Relaxed structures from a DFT study of a Si vacancy near the interface of SiO2 on Si(110)

They can include metastable forms and reference structures, such as a clean host or a free molecule. Learned potentials proposed many of the starting structures, and made any amorphous part.

A periodic cell (H6O73Si151, charge +2), relaxed in HSE06:
230
Lattice="10.8886 0 0 0 11.5491 0 -0.1241 0.8352 31.0585" pbc="T T T"
Si 1.526 4.09 0.541
Si 1.51 0.312 0.64
Si 7.923 2.161 0.65
Si 2.868 6.042 0.691
Si 7.952 6.082 0.659
Si 1.441 7.894 0.693
Si 2.724 9.863 0.732
Si 2.914 2.198 0.788
Si 8.057 9.926 0.817
Si 6.623 0.212 0.852
Si 6.676 4.132 0.9
Si 6.68 8.034 0.877
Si 0.027 4.114 2.441
Si 0.011 0.298 2.511
Si 9.503 2.2 2.451
Si 9.517 6.037 2.466
Si -0.009 7.953 2.567
Si 9.544 9.906 2.626
Si 4.074 6.035 2.716
Si 3.993 9.881 2.716
Si 5.345 0.245 2.785
Si 4.062 2.206 2.812
Si 5.404 4.119 2.841
Si 5.377 7.991 2.796
Si 1.294 0.283 4.518
Si 8.183 2.193 4.46
Si 1.286 4.126 4.477
Si 8.186 6.041 4.47
Si 1.298 7.958 4.541
Si 6.822 0.265 4.588
Si 2.634 2.207 4.627
Si 2.652 6.038 4.566
Si 6.829 7.972 4.611
Si 2.627 9.895 4.592
Si 8.188 9.895 4.561
Si 6.845 4.119 4.66
Si 9.5 2.197 6.417
Si 10.849 4.123 6.425
Si 9.498 6.045 6.428
Si 5.418 0.271 6.477
Si 10.856 0.279 6.462
Si 4.059 2.2 6.501
Si 4.06 6.043 6.468
Si 5.414 7.973 6.493
Si 10.861 7.957 6.481
Si 4.041 9.9 6.476
Si 9.518 9.894 6.493
Si 5.422 4.12 6.555
Si 8.125 2.191 8.338
Si 1.34 4.122 8.349
Si 8.112 6.059 8.342
Si 1.335 0.291 8.386
Si 6.765 0.271 8.395
Si 2.711 2.211 8.409
Si 2.727 6.023 8.397
Si 1.355 7.957 8.396
Si 6.762 7.983 8.412
Si 2.688 9.898 8.413
Si 8.125 9.899 8.383
Si 6.791 4.122 8.51
Si 9.482 2.225 10.249
Si 9.508 6.032 10.221
Si -0.013 4.121 10.276
Si -0.021 7.986 10.319
Si 5.41 7.985 10.33
Si 4.035 9.898 10.338
Si 9.491 9.899 10.289
Si -0.04 11.814 10.311
Si 5.407 11.808 10.305
Si 4.061 2.189 10.357
Si 4.075 6.053 10.353
Si 5.42 4.109 10.451
Si 8.196 2.073 12.192
Si 2.652 2.182 12.22
Si 1.333 4.134 12.197
Si 2.675 6.068 12.217
Si 8.311 6.321 12.198
Si 1.319 7.989 12.25
Si 8.194 9.906 12.234
Si 1.308 11.81 12.229
Si 6.742 11.799 12.227
Si 6.725 8.03 12.277
Si 2.69 9.898 12.268
Si 5.444 4.1 13.935
Si 4.089 2.183 14.055
Si 9.508 2.215 14.111
Si -0.011 4.12 14.112
Si 4.109 6.066 14.061
Si -0.028 11.808 14.15
Si 9.516 6.05 14.166
Si -0.011 7.994 14.184
Si 5.41 8.002 14.23
Si 4.02 9.903 14.219
Si 9.488 9.896 14.187
Si 5.41 11.808 14.152
Si 1.48 4.104 15.931
Si 6.798 4.094 15.881
Si 2.804 2.179 16.024
Si 8.203 2.199 16.032
Si 2.748 6.047 15.978
Si 8.053 6.062 15.985
Si 6.78 11.855 16.048
Si 1.32 7.962 16.142
Si 8.074 9.91 16.062
Si 1.339 11.865 16.077
Si 6.697 8 16.207
Si 2.668 9.901 16.166
Si 0.194 4.197 17.831
Si 9.519 5.938 17.782
Si 9.655 2.34 17.92
Si 5.47 4.105 17.875
Si 4.045 5.971 17.926
Si 4.146 2.183 17.962
Si 10.69 7.958 17.982
Si 9.437 9.972 17.951
Si -0.028 11.836 18.02
Si 5.465 11.788 17.997
Si 5.268 7.935 18.175
Si 3.983 9.979 18.168
H 3.233 2.251 19.138
O 8.651 5.518 19.115
O 8.668 2.774 19.156
O 6.44 4.127 19.198
O 0.998 4.337 19.265
O 3.125 5.859 19.268
O 8.569 10.112 19.34
O 6.456 11.694 19.294
O 0.882 11.633 19.364
O 3.126 10.308 19.535
O 6.056 7.649 19.596
Si 7.982 4.151 19.68
Si 1.925 5.306 20.191
Si 0.295 7.911 20.278
Si 1.758 10.679 20.349
Si 7.447 10.843 20.251
O 1.091 6.574 20.732
O 1.043 9.28 20.693
H 9.86 7.901 20.919
Si 6.102 8.174 21.13
O 6.667 9.686 21.052
O 8.188 4.168 21.246
O 8.08 11.888 21.296
O 2.497 4.492 21.437
O 1.917 11.461 21.729
O 4.626 8.226 21.794
O 6.982 7.201 22.086
O 3.061 2.086 22.348
O 4.935 3.943 22.343
Si 3.342 3.665 22.517
Si 8.681 4.591 22.712
Si 7.691 0.812 22.799
O 6.613 2.003 22.791
O 9.166 6.142 22.792
Si 2.052 0.975 22.945
O 9.906 3.673 23.184
Si 8.096 7.261 23.287
O 0.682 1.688 23.415
Si 6.063 3.395 23.384
Si 4.441 8.337 23.405
O 8.413 8.853 23.439
O 6.99 11.134 23.541
O 9.021 1.228 23.583
O 7.333 4.376 23.596
O 3.218 9.3 23.765
Si 10.18 2.275 23.959
O 2.921 4.035 24.041
O 4.09 6.869 24.004
O 5.83 8.892 24.036
Si 7.227 9.698 24.196
O 2.661 11.776 24.243
O 0.79 10.058 24.617
H 0.366 9.204 24.701
O 5.317 3.249 24.819
O 7.841 6.846 24.849
Si 2.383 10.265 24.763
Si 3.876 3.787 25.338
Si 3.595 6.692 25.54
O 10.102 2.551 25.559
O 1.994 6.953 25.655
O 7.604 9.931 25.745
O 10.288 7.16 25.953
O 9.067 4.887 26.143
O 3.99 5.222 26.081
Si 8.81 6.48 26.097
H 6.685 0.71 26.288
O 3.237 2.679 26.307
O 2.874 10.02 26.291
O 4.36 7.831 26.379
Si 9.464 3.444 26.747
Si 0.809 7.032 26.745
Si 6.78 10.886 26.779
O 5.321 10.261 26.961
Si 4.079 9.269 27.065
O 8.139 2.808 27.439
O 8.125 7.031 27.449
O 1.381 1.289 27.617
Si 2.651 2.273 27.741
O 0.89 5.761 27.708
O 1.022 8.3 27.71
O 10.492 3.583 27.994
O 7.495 10.857 28.228
O 9.875 12.013 28.389
O 2.183 3.618 28.518
O 9.697 9.412 28.538
O 3.755 1.491 28.633
Si 0.804 4.452 28.617
O 3.87 8.899 28.633
Si 7.461 3.358 28.801
O 7.369 4.953 28.758
Si 7.411 6.548 28.805
Si 0.55 12.107 28.785
O 5.946 2.833 28.899
O 5.906 7.137 28.896
Si 0.369 9.17 28.882
Si 8.935 10.792 28.899
O 1.12 10.602 28.972
Si 4.754 7.994 29.642
Si 4.807 2.053 29.713
O 8.308 2.926 30.131
O 8.282 6.978 30.12
O 0.679 1.316 30.216
O 0.566 4.843 30.174
O 0.488 8.494 30.346
O 3.753 7.002 30.449
O 8.824 10.873 30.507
O 5.513 0.888 30.585
O 4.007 3.023 30.734
O 5.498 8.984 30.68
H 3.554 10.698 30.661
H 5.552 5.028 30.864

A periodic cell (H6O73Si151, charge +1, net moment 1 μB), relaxed in HSE06:
230
Lattice="10.8886 0 0 0 11.5491 0 -0.1241 0.8352 31.0585" pbc="T T T"
Si 1.527 4.093 0.555
Si 1.513 0.32 0.666
Si 7.928 2.17 0.673
Si 2.873 6.045 0.711
Si 7.954 6.091 0.679
Si 1.445 7.897 0.716
Si 2.919 2.206 0.809
Si 2.727 9.869 0.758
Si 8.058 9.934 0.836
Si 6.624 0.221 0.869
Si 6.682 4.141 0.942
Si 6.678 8.042 0.893
Si 0.015 0.307 2.536
Si 9.505 2.209 2.476
Si 0.032 4.121 2.457
Si 9.518 6.042 2.488
Si -0.005 7.957 2.589
Si 9.549 9.912 2.643
Si 4.079 6.037 2.737
Si 3.996 9.888 2.741
Si 5.35 0.253 2.804
Si 4.068 2.217 2.833
Si 5.381 7.996 2.815
Si 5.416 4.126 2.891
Si 1.298 0.293 4.544
Si 8.188 2.205 4.491
Si 1.29 4.131 4.495
Si 8.192 6.042 4.5
Si 6.832 0.273 4.605
Si 2.662 6.039 4.591
Si 1.301 7.958 4.567
Si 6.837 7.975 4.629
Si 2.629 9.9 4.618
Si 8.195 9.901 4.581
Si 2.644 2.217 4.652
Si 6.845 4.126 4.728
Si 10.855 4.13 6.445
Si 5.428 0.282 6.492
Si 10.859 0.287 6.489
Si 4.072 2.213 6.527
Si 9.498 2.208 6.452
Si 4.073 6.038 6.493
Si 9.492 6.043 6.467
Si -0.024 7.955 6.509
Si 5.425 7.971 6.513
Si 4.061 9.905 6.489
Si 9.526 9.896 6.514
Si 5.448 4.126 6.659
Si 1.362 0.294 8.398
Si 6.773 0.275 8.411
Si 2.729 2.222 8.436
Si 8.114 2.208 8.377
Si 1.353 4.13 8.362
Si 2.747 6.026 8.422
Si 8.119 6.044 8.4
Si 1.381 7.965 8.409
Si 6.768 7.971 8.435
Si 2.714 9.901 8.419
Si 8.122 9.895 8.396
Si 6.768 4.127 8.674
Si 9.522 2.221 10.244
Si -0.011 4.146 10.277
Si 9.522 6.069 10.269
Si -0.003 7.99 10.306
Si 4.058 9.894 10.344
Si 9.5 9.896 10.289
Si -0.024 11.798 10.306
Si 5.406 11.82 10.313
Si 4.066 2.211 10.383
Si 4.089 6.033 10.376
Si 5.422 7.972 10.36
Si 5.448 4.101 10.766
Si 8.277 1.995 12.19
Si 2.631 2.165 12.216
Si 1.337 4.136 12.193
Si 2.66 6.087 12.211
Si 8.223 6.154 12.203
Si 1.319 8.011 12.242
Si 8.196 9.893 12.23
Si 1.308 11.793 12.227
Si 6.755 11.795 12.222
Si 6.781 8.001 12.274
Si 2.707 9.899 12.265
Si 5.452 4.101 13.626
Si 4.094 2.201 14.022
Si 4.118 6.058 14.028
Si 9.547 2.211 14.12
Si -0.011 4.145 14.105
Si 9.528 6.087 14.125
Si 5.413 11.821 14.136
Si 0.004 8.001 14.179
Si 5.426 7.995 14.197
Si 4.045 9.901 14.207
Si 9.494 9.895 14.181
Si -0.014 11.793 14.15
Si 6.782 4.104 15.683
Si 1.499 4.11 15.903
Si 2.763 6.054 15.948
Si 8.057 6.054 15.938
Si 2.823 2.186 15.99
Si 8.188 2.22 16
Si 8.069 9.91 16.048
Si 6.785 11.861 16.03
Si 1.346 7.973 16.112
Si 1.368 11.867 16.059
Si 6.7 7.992 16.185
Si 2.697 9.906 16.156
Si 5.5 4.112 17.722
Si 9.524 5.937 17.737
Si 0.205 4.203 17.789
Si 4.172 2.202 17.918
Si 9.661 2.352 17.885
Si 4.066 5.96 17.883
Si 10.694 7.962 17.932
Si 9.444 9.979 17.926
Si -0.019 11.845 17.984
Si 5.477 11.797 17.982
Si 5.272 7.933 18.155
Si 3.996 9.987 18.159
O 6.513 4.133 19.018
H 3.283 2.318 19.11
O 8.717 5.53 19.117
O 8.737 2.783 19.176
O 0.993 4.345 19.236
O 3.184 5.782 19.249
O 8.59 10.121 19.33
O 0.88 11.657 19.345
O 6.472 11.706 19.283
O 3.125 10.319 19.524
Si 8.007 4.163 19.624
O 6.05 7.639 19.588
Si 1.944 5.295 20.151
Si 0.305 7.906 20.221
Si 7.458 10.844 20.231
Si 1.748 10.688 20.319
O 1.02 9.291 20.649
O 1.149 6.596 20.673
H 9.883 7.859 20.89
O 6.675 9.684 21.031
Si 6.1 8.176 21.112
O 8.09 4.197 21.209
O 8.081 11.88 21.296
O 2.466 4.484 21.427
O 1.893 11.451 21.718
O 4.628 8.24 21.79
O 6.968 7.204 22.085
O 3.033 2.078 22.341
O 4.909 3.929 22.326
Si 3.314 3.658 22.501
Si 8.633 4.585 22.668
Si 7.673 0.8 22.793
O 6.597 1.993 22.781
O 9.144 6.127 22.778
Si 2.021 0.966 22.93
O 9.851 3.644 23.123
Si 8.087 7.256 23.278
O 0.65 1.683 23.4
Si 6.039 3.385 23.365
Si 4.441 8.34 23.399
O 8.409 8.849 23.431
O 6.965 11.122 23.53
O 8.991 1.209 23.603
O 7.303 4.372 23.581
O 3.222 9.308 23.764
Si 10.147 2.273 23.938
O 2.901 4.031 24.029
O 4.077 6.874 23.998
O 5.828 8.88 24.048
Si 7.223 9.692 24.189
O 2.627 11.776 24.237
O 0.788 10.03 24.632
H 0.383 9.165 24.688
O 5.295 3.24 24.803
O 7.843 6.849 24.846
Si 2.38 10.263 24.763
Si 3.857 3.782 25.323
O 10.086 2.578 25.536
Si 3.584 6.693 25.534
O 1.984 6.958 25.657
O 7.613 9.936 25.734
O 10.283 7.169 25.965
O 3.975 5.218 26.066
Si 8.803 6.491 26.103
O 9.058 4.899 26.154
H 6.681 0.706 26.285
O 3.224 2.679 26.301
O 2.886 10.028 26.289
O 4.35 7.825 26.381
Si 9.462 3.454 26.747
Si 0.805 7.043 26.755
Si 6.789 10.881 26.775
O 5.336 10.244 26.962
Si 4.083 9.265 27.067
O 8.146 2.814 27.454
O 8.115 7.044 27.455
O 1.385 1.295 27.634
Si 2.655 2.28 27.745
O 0.889 5.774 27.72
O 1.025 8.311 27.717
O 10.504 3.588 27.982
O 7.508 10.86 28.221
O 9.883 12.018 28.407
O 2.19 3.63 28.514
O 3.767 1.505 28.632
Si 0.809 4.458 28.622
O 3.874 8.902 28.636
O 9.705 9.418 28.555
Si 7.468 3.368 28.817
O 7.376 4.962 28.761
Si 7.41 6.557 28.817
Si 0.557 12.113 28.806
O 5.951 2.846 28.912
O 5.902 7.139 28.905
Si 0.379 9.176 28.898
Si 8.94 10.797 28.912
O 1.129 10.608 28.983
Si 4.811 2.064 29.724
Si 4.755 8.001 29.655
O 8.312 2.942 30.149
O 8.278 6.985 30.133
O 0.689 1.322 30.234
O 0.572 4.84 30.179
O 0.501 8.499 30.358
O 3.751 7.014 30.46
O 8.815 10.879 30.516
O 5.519 0.899 30.593
O 4.002 3.03 30.74
O 5.505 8.992 30.685
H 3.551 10.707 30.681
H 5.548 5.033 30.912

A periodic cell (H6O73Si151), relaxed in HSE06:
230
Lattice="10.8886 0 0 0 11.5491 0 -0.1241 0.8352 31.0585" pbc="T T T"
Si 1.531 4.129 0.558
Si 1.518 0.36 0.666
Si 7.94 2.216 0.679
Si 2.877 6.086 0.708
Si 7.97 6.138 0.663
Si 1.453 7.942 0.707
Si 2.923 2.245 0.816
Si 2.739 9.915 0.757
Si 8.064 9.982 0.833
Si 6.636 0.271 0.883
Si 6.688 4.189 0.898
Si 6.688 8.086 0.883
Si 0.021 0.363 2.54
Si 9.509 2.262 2.489
Si 0.035 4.175 2.46
Si 9.528 6.103 2.467
Si 0.001 8.021 2.576
Si 9.55 9.972 2.643
Si 4.083 6.098 2.728
Si 4.009 9.95 2.739
Si 5.363 0.313 2.814
Si 4.073 2.27 2.837
Si 5.419 4.182 2.835
Si 5.391 8.056 2.805
Si 8.193 2.268 4.51
Si 1.297 4.193 4.498
Si 8.196 6.117 4.467
Si 1.315 8.042 4.547
Si 6.829 0.34 4.627
Si 1.302 0.361 4.553
Si 2.657 6.113 4.576
Si 6.837 8.05 4.63
Si 2.643 9.978 4.614
Si 8.204 9.977 4.593
Si 2.65 2.279 4.662
Si 6.849 4.195 4.655
Si 9.536 6.139 6.401
Si -0.002 0.387 6.519
Si 5.426 0.355 6.523
Si 4.065 2.287 6.546
Si 9.504 2.281 6.482
Si -0.021 4.198 6.452
Si 5.428 4.209 6.54
Si 4.054 6.121 6.476
Si -0.006 8.054 6.484
Si 5.41 8.059 6.512
Si 4.035 9.993 6.517
Si 9.542 9.992 6.527
Si 8.161 6.149 8.293
Si 6.777 0.355 8.443
Si 8.123 2.291 8.417
Si 1.333 4.189 8.399
Si 6.811 4.243 8.441
Si 2.715 6.107 8.406
Si 1.356 8.041 8.41
Si 6.773 8.058 8.419
Si 2.659 10.011 8.446
Si 8.139 9.977 8.415
Si 1.34 0.44 8.484
Si 2.799 2.345 8.522
Si 9.464 6.108 10.233
Si 10.809 4.172 10.305
Si 4.103 6.146 10.313
Si -0.028 8.01 10.317
Si 5.385 8.112 10.326
Si 4.026 10.02 10.348
Si 9.515 9.953 10.323
Si 5.425 0.375 10.368
Si 10.772 0.395 10.382
Si 9.313 2.337 10.453
Si 4.259 2.43 10.458
Si 5.753 4.463 10.536
Si 7.81 5.89 11.903
Si 2.716 2.214 12.234
Si 1.325 4.124 12.198
Si 2.733 6.024 12.209
Si 1.335 7.942 12.239
Si 6.759 7.989 12.22
Si 8.166 9.883 12.235
Si 1.33 11.84 12.232
Si 2.664 9.889 12.268
Si 6.767 11.788 12.284
Si 7.829 2.333 12.455
Si 5.71 3.776 13.918
Si 9.288 5.898 13.908
Si 4.267 5.838 13.988
Si 4.099 2.078 14.118
Si 9.472 2.134 14.122
Si 10.806 4.07 14.083
Si 10.764 7.821 14.083
Si -0.043 11.761 14.14
Si 5.419 7.878 14.163
Si 4.001 9.771 14.211
Si 9.503 9.816 14.154
Si 5.376 11.674 14.161
Si 1.453 4.033 15.895
Si 2.817 5.914 15.894
Si 8.049 5.949 15.897
Si 2.765 2.088 16.034
Si 6.8 3.969 15.993
Si 1.284 7.796 16.03
Si 8.076 9.812 16.031
Si 6.775 11.755 16.045
Si 8.222 2.095 16.08
Si 2.608 9.77 16.126
Si 1.316 11.767 16.063
Si 6.698 7.893 16.156
Si 9.502 5.855 17.71
Si 0.183 4.123 17.806
Si 9.662 2.25 17.937
Si 5.457 3.992 17.938
Si 4.046 5.872 17.898
Si 10.698 7.862 17.929
Si 9.433 9.887 17.919
Si 4.108 2.082 17.974
Si -0.032 11.749 18.01
Si 5.43 11.682 17.967
Si 5.27 7.84 18.13
Si 3.944 9.862 18.123
O 8.562 5.439 19.007
H 3.221 2.112 19.172
O 8.68 2.7 19.184
O 3.088 5.824 19.23
O 6.396 3.998 19.299
O 0.977 4.27 19.257
O 8.557 10.036 19.316
O 6.399 11.586 19.295
O 0.876 11.548 19.365
O 3.111 10.19 19.523
O 6.05 7.592 19.58
Si 7.969 4.079 19.656
Si 1.903 5.254 20.154
Si 0.283 7.842 20.221
Si 7.437 10.769 20.219
Si 1.752 10.59 20.331
O 1.066 6.509 20.726
O 1.015 9.205 20.705
H 9.836 7.83 20.846
Si 6.105 8.114 21.104
O 6.693 9.616 21.069
O 8.255 4.168 21.216
O 8.067 11.832 21.261
O 2.493 4.453 21.412
O 1.921 11.393 21.716
O 4.632 8.18 21.785
O 6.973 7.146 22.09
O 3.046 2.046 22.328
O 4.929 3.906 22.32
Si 3.335 3.626 22.486
Si 8.705 4.572 22.689
Si 7.689 0.78 22.754
O 6.612 1.974 22.756
O 9.183 6.123 22.805
Si 2.042 0.925 22.912
O 9.924 3.657 23.189
Si 6.07 3.369 23.348
Si 8.093 7.23 23.277
O 0.673 1.639 23.406
Si 4.448 8.309 23.388
O 8.41 8.823 23.425
O 9.013 1.212 23.545
O 6.992 11.115 23.525
O 7.343 4.346 23.556
O 3.219 9.269 23.748
Si 10.176 2.247 23.945
O 2.928 4 24.018
O 4.093 6.849 24.004
O 5.826 8.875 24.034
Si 7.228 9.677 24.173
O 2.659 11.748 24.224
H 0.401 9.145 24.612
O 0.8 10.014 24.629
Si 2.395 10.238 24.747
O 5.332 3.236 24.793
O 7.839 6.826 24.846
Si 3.888 3.766 25.311
Si 3.599 6.678 25.539
O 10.081 2.526 25.55
O 2 6.952 25.665
O 7.617 9.92 25.721
O 10.292 7.16 25.943
O 9.079 4.884 26.143
O 3.989 5.2 26.062
Si 8.815 6.476 26.093
H 6.681 12.246 26.242
O 3.263 2.664 26.296
O 2.903 10.009 26.272
O 4.371 7.81 26.383
Si 9.475 3.437 26.746
Si 0.807 7.051 26.749
Si 6.799 10.881 26.753
O 5.349 10.239 26.954
Si 4.1 9.256 27.058
O 8.135 7.046 27.44
O 8.154 2.82 27.463
O 1.405 1.313 27.628
Si 2.677 2.295 27.741
O 0.879 5.79 27.724
O 1.015 8.327 27.702
O 10.522 3.586 27.975
O 7.522 10.891 28.195
O 9.898 12.046 28.395
O 2.208 3.656 28.486
O 3.781 1.53 28.644
Si 0.818 4.468 28.619
O 3.88 8.907 28.626
O 9.708 9.448 28.55
Si 7.481 3.388 28.824
O 7.402 4.982 28.754
Si 7.427 6.578 28.808
Si 0.571 12.137 28.799
O 5.959 2.881 28.918
O 5.917 7.159 28.894
Si 0.382 9.2 28.886
Si 8.947 10.831 28.903
O 1.139 10.629 28.962
Si 4.819 2.103 29.738
Si 4.77 8.02 29.651
O 8.296 7.026 30.113
O 0.701 1.346 30.226
O 8.328 2.966 30.152
O 0.585 4.849 30.174
O 0.511 8.531 30.347
O 3.765 7.038 30.459
O 8.811 10.925 30.503
O 5.527 0.943 30.608
O 4.003 3.075 30.739
O 5.521 9.024 30.665
H 3.555 10.757 30.674
H 5.59 5.074 30.838

A periodic cell (H6O73Si151, charge -1, net moment 1 μB), relaxed in HSE06:
230
Lattice="10.8886 0 0 0 11.5491 0 -0.1241 0.8352 31.0585" pbc="T T T"
Si 1.524 4.092 0.57
Si 1.513 0.32 0.69
Si 7.931 2.171 0.696
Si 2.874 6.044 0.73
Si 7.956 6.092 0.696
Si 1.444 7.896 0.738
Si 2.92 2.207 0.828
Si 2.728 9.869 0.785
Si 6.622 0.223 0.886
Si 6.676 8.042 0.909
Si 8.058 9.935 0.854
Si 6.682 4.142 0.966
Si 9.503 2.21 2.503
Si 0.033 4.121 2.474
Si 9.515 6.04 2.509
Si 0.016 0.308 2.558
Si -0.005 7.956 2.609
Si 9.547 9.913 2.661
Si 5.352 0.256 2.823
Si 4.078 6.036 2.755
Si 5.383 7.995 2.831
Si 3.996 9.888 2.766
Si 4.067 2.22 2.85
Si 5.422 4.127 2.921
Si 8.19 2.208 4.525
Si 1.289 4.132 4.516
Si 8.195 6.04 4.53
Si 1.297 0.295 4.571
Si 6.831 0.277 4.628
Si 2.665 6.04 4.615
Si 1.3 7.959 4.592
Si 6.839 7.972 4.648
Si 2.631 9.901 4.645
Si 8.194 9.902 4.601
Si 2.648 2.22 4.675
Si 6.841 4.127 4.768
Si 5.432 0.286 6.521
Si 10.857 0.288 6.517
Si 9.493 2.212 6.495
Si 10.855 4.131 6.469
Si 4.078 6.037 6.519
Si 9.488 6.042 6.506
Si 5.434 7.969 6.536
Si 10.859 7.959 6.534
Si 4.072 9.902 6.513
Si 9.518 9.899 6.537
Si 4.075 2.218 6.553
Si 5.459 4.128 6.718
Si 1.371 0.279 8.419
Si 6.776 0.288 8.442
Si 8.127 2.22 8.438
Si 1.353 4.13 8.384
Si 2.736 6.036 8.438
Si 1.376 7.969 8.431
Si 2.729 9.899 8.441
Si 8.117 9.899 8.425
Si 2.723 2.217 8.455
Si 8.13 6.039 8.456
Si 6.772 7.964 8.464
Si 6.763 4.128 8.756
Si 9.516 2.203 10.327
Si -0.035 4.143 10.28
Si -0.024 7.985 10.318
Si 9.503 9.899 10.313
Si -0.033 11.814 10.306
Si 5.422 0.29 10.36
Si 4.061 2.218 10.391
Si 4.08 6.034 10.385
Si 9.503 6.071 10.355
Si 5.437 7.963 10.399
Si 4.092 9.898 10.362
Si 5.414 4.116 10.86
Si 2.615 2.16 12.215
Si 8.11 2.331 12.197
Si 1.325 4.136 12.192
Si 8.074 5.845 12.207
Si 2.639 6.096 12.211
Si 1.317 8.021 12.239
Si 8.151 9.892 12.228
Si 1.307 11.782 12.224
Si 6.847 11.871 12.221
Si 6.866 7.907 12.271
Si 2.713 9.903 12.264
Si 5.432 4.114 13.523
Si 4.095 2.21 14.007
Si 9.536 2.196 14.045
Si 4.114 6.058 14.017
Si 9.509 6.088 14.042
Si -0.034 4.141 14.101
Si -0.028 11.808 14.14
Si 5.431 11.839 14.089
Si -0.019 7.993 14.16
Si 5.442 7.987 14.153
Si 4.079 9.906 14.186
Si 9.494 9.895 14.154
Si 6.782 4.105 15.599
Si 8.2 2.228 15.949
Si 1.5 4.108 15.877
Si 8.069 6.048 15.89
Si 2.756 6.057 15.932
Si 2.819 2.18 15.966
Si 8.063 9.912 16.02
Si 1.375 11.854 16.032
Si 6.787 11.871 16.002
Si 1.346 7.973 16.079
Si 2.71 9.902 16.129
Si 6.702 7.982 16.154
Si 5.517 4.11 17.648
Si 9.522 5.931 17.699
Si 9.656 2.352 17.841
Si 0.205 4.2 17.754
Si 4.18 2.207 17.883
Si 4.073 5.949 17.852
Si 10.688 7.963 17.893
Si 9.437 9.983 17.894
Si -0.017 11.844 17.948
Si 5.478 11.797 17.951
Si 5.274 7.929 18.122
Si 3.998 9.986 18.131
O 6.527 4.128 18.961
H 3.316 2.34 19.093
O 8.733 5.528 19.103
O 8.755 2.775 19.164
O 0.986 4.344 19.218
O 3.217 5.744 19.242
O 8.592 10.123 19.317
O 0.863 11.659 19.335
O 6.454 11.701 19.281
O 3.123 10.32 19.509
Si 8.013 4.157 19.577
O 6.045 7.634 19.576
Si 1.947 5.29 20.113
Si 0.309 7.903 20.17
Si 7.454 10.84 20.203
Si 1.739 10.683 20.286
O 1.172 6.604 20.638
O 1.016 9.287 20.635
H 9.901 7.841 20.87
O 6.687 9.678 21.031
Si 6.1 8.175 21.087
O 8.066 4.192 21.176
O 8.07 11.871 21.289
O 2.44 4.485 21.419
O 1.879 11.438 21.705
O 4.631 8.246 21.786
O 6.953 7.202 22.084
O 3.009 2.074 22.34
O 4.886 3.92 22.314
Si 3.288 3.656 22.481
Si 8.612 4.574 22.628
Si 7.655 0.789 22.776
O 6.571 1.977 22.775
O 9.13 6.112 22.766
Si 1.998 0.953 22.909
O 9.828 3.634 23.103
Si 6.021 3.378 23.344
Si 8.079 7.246 23.265
O 0.625 1.667 23.393
Si 4.444 8.337 23.388
O 8.408 8.837 23.427
O 6.954 11.114 23.528
O 8.963 1.207 23.604
O 7.287 4.362 23.555
O 3.226 9.306 23.763
Si 10.125 2.269 23.924
O 2.885 4.029 24.018
O 4.07 6.874 23.992
O 5.825 8.871 24.059
Si 7.222 9.683 24.18
O 2.605 11.773 24.227
H 0.419 9.119 24.602
O 0.792 9.998 24.649
O 5.284 3.241 24.789
O 7.84 6.841 24.84
Si 2.381 10.259 24.757
Si 3.843 3.778 25.307
O 10.07 2.581 25.525
Si 3.573 6.692 25.525
O 1.973 6.961 25.651
O 7.623 9.93 25.724
O 10.274 7.164 25.97
O 3.959 5.214 26.054
Si 8.791 6.488 26.104
O 9.046 4.897 26.16
O 3.219 2.674 26.292
O 2.9 10.036 26.284
H 6.679 12.243 26.277
O 4.339 7.817 26.381
Si 9.458 3.451 26.747
Si 0.798 7.045 26.756
Si 6.799 10.871 26.769
O 5.35 10.226 26.959
Si 4.087 9.26 27.068
O 8.151 2.809 27.468
O 8.103 7.045 27.454
O 1.39 1.295 27.641
Si 2.661 2.281 27.744
O 0.889 5.775 27.719
O 1.023 8.312 27.718
O 10.513 3.588 27.971
O 7.523 10.859 28.21
O 9.892 12.017 28.417
O 2.197 3.636 28.501
O 3.78 1.511 28.624
Si 0.813 4.459 28.624
O 3.878 8.901 28.635
O 9.712 9.419 28.564
Si 7.471 3.368 28.833
O 7.382 4.962 28.754
Si 7.405 6.557 28.825
Si 0.567 12.113 28.819
O 5.952 2.853 28.918
O 5.893 7.133 28.904
Si 0.386 9.175 28.908
Si 8.945 10.798 28.923
O 1.139 10.606 28.977
Si 4.812 2.068 29.734
Si 4.754 8 29.665
O 8.271 6.986 30.137
O 0.701 1.318 30.243
O 8.313 2.947 30.162
O 0.579 4.837 30.178
O 0.513 8.5 30.364
O 3.744 7.02 30.465
O 8.804 10.88 30.52
O 5.524 0.905 30.597
O 3.989 3.029 30.737
O 5.517 8.991 30.682
H 3.54 10.706 30.697
H 5.556 5.03 30.928
